Relaxed surfaces of C3Hf4Ga2 (R-3m)

Miller indices refer to the conventional cell with roughly a = 3.3 Å, c = 41.7 Å. A slab's termination, or an adsorbate's site, needn't be the most stable one. Unless it was free, the lattice is the bulk crystal's, which may come from another functional.

A (0001) slab (3 C, 2 Ga and 4 Hf atoms), relaxed in RPBE:
9
Lattice="3.3277 0 0 -1.6639 2.8819 0 0 0 27.2692" pbc="T T F"
Ga 0 0 7.46
Hf 0 1.921 9.717
C 1.664 0.961 10.891
Hf 0 0 12.333
C 0 1.921 13.635
Hf 1.664 0.961 14.936
C 0 0 16.378
Hf 0 1.921 17.553
Ga 1.664 0.961 19.809

A (0001) slab with H added as an adsorbate (9 C, 6 Ga, 1 H and 12 Hf atoms), relaxed in RPBE with the first 18 atoms held:
28
Lattice="0 5.7637 0 -4.9916 2.8819 0 0 0 27.2692" pbc="T T F"
Ga 0 0 6.21
Ga -1.664 2.882 6.21
Ga -3.328 5.764 6.21
Hf -3.328 1.921 8.467
Hf 0 1.921 8.467
Hf -1.664 4.803 8.467
C -1.664 0.961 9.641
C -3.328 3.842 9.641
C 0 3.842 9.641
Hf 0 0 11.083
Hf -1.664 2.882 11.083
Hf -3.328 5.764 11.083
C -3.328 1.921 12.385
C 0 1.921 12.385
C -1.664 4.803 12.385
Hf -1.664 0.961 13.686
Hf -3.328 3.842 13.686
Hf 0 3.842 13.686
C -4.988 2.884 15.131
C -1.667 2.884 15.131
C -3.328 5.76 15.131
Hf -3.328 1.929 16.306
Hf -4.985 4.799 16.306
Hf -1.67 4.799 16.306
Ga -1.663 0.96 18.481
Ga -4.991 6.724 18.481
Ga -3.328 3.843 18.628
H -3.327 3.842 20.201

A (0001) slab with H added as an adsorbate (9 C, 6 Ga, 1 H and 12 Hf atoms), relaxed in RPBE with the first 18 atoms held:
28
Lattice="0 5.7637 0 -4.9916 2.8819 0 0 0 27.2692" pbc="T T F"
Ga 0 0 6.21
Ga -1.664 2.882 6.21
Ga -3.328 5.764 6.21
Hf -3.328 1.921 8.467
Hf 0 1.921 8.467
Hf -1.664 4.803 8.467
C -1.664 0.961 9.641
C -3.328 3.842 9.641
C 0 3.842 9.641
Hf 0 0 11.083
Hf -1.664 2.882 11.083
Hf -3.328 5.764 11.083
C -3.328 1.921 12.385
C 0 1.921 12.385
C -1.664 4.803 12.385
Hf -1.664 0.961 13.686
Hf -3.328 3.842 13.686
Hf 0 3.842 13.686
C 0 0.012 15.121
C -1.653 2.876 15.121
C -3.338 5.758 15.121
Hf -3.328 1.921 16.266
Hf -1.664 4.803 16.266
Hf 0 1.921 16.398
H 0 1.921 18.528
Ga -3.075 3.697 18.532
Ga 0 4.134 18.532
Ga -1.917 6.579 18.532

A (0001) slab with N added as an adsorbate (9 C, 6 Ga, 12 Hf and 1 N atoms), relaxed in RPBE with the first 18 atoms held:
28
Lattice="0 5.7637 0 -4.9916 2.8819 0 0 0 27.2692" pbc="T T F"
Ga 0 0 6.21
Ga -1.664 2.882 6.21
Ga -3.328 5.764 6.21
Hf -3.328 1.921 8.467
Hf 0 1.921 8.467
Hf -1.664 4.803 8.467
C -1.664 0.961 9.641
C -3.328 3.842 9.641
C 0 3.842 9.641
Hf 0 0 11.083
Hf -1.664 2.882 11.083
Hf -3.328 5.764 11.083
C -3.328 1.921 12.385
C 0 1.921 12.385
C -1.664 4.803 12.385
Hf -1.664 0.961 13.686
Hf -3.328 3.842 13.686
Hf 0 3.842 13.686
C -0.002 0.001 15.132
C -1.662 2.883 15.132
C -3.328 5.761 15.132
Hf -3.328 1.921 16.28
Hf 0 1.921 16.322
Hf -1.664 4.803 16.322
Ga -1.669 0.964 18.514
Ga -3.328 3.836 18.514
Ga -4.986 6.728 18.514
N -3.328 1.921 18.897

A (0001) slab (9 C, 6 Ga and 12 Hf atoms), relaxed in RPBE with the first 18 atoms held:
27
Lattice="0 5.7637 0 -4.9916 2.8819 0 0 0 27.2692" pbc="T T F"
Ga 0 0 6.21
Ga -1.664 2.882 6.21
Ga -3.328 5.764 6.21
Hf -3.328 1.921 8.467
Hf 0 1.921 8.467
Hf -1.664 4.803 8.467
C -1.664 0.961 9.641
C -3.328 3.842 9.641
C 0 3.842 9.641
Hf 0 0 11.083
Hf -1.664 2.882 11.083
Hf -3.328 5.764 11.083
C -3.328 1.921 12.385
C 0 1.921 12.385
C -1.664 4.803 12.385
Hf -1.664 0.961 13.686
Hf -3.328 3.842 13.686
Hf 0 3.842 13.686
C 0 0 15.128
C -1.664 2.882 15.128
C -3.328 5.764 15.128
Hf -3.328 1.921 16.307
Hf 0 1.921 16.307
Hf -1.664 4.803 16.307
Ga -1.664 0.961 18.559
Ga -3.328 3.842 18.559
Ga 0 3.843 18.559
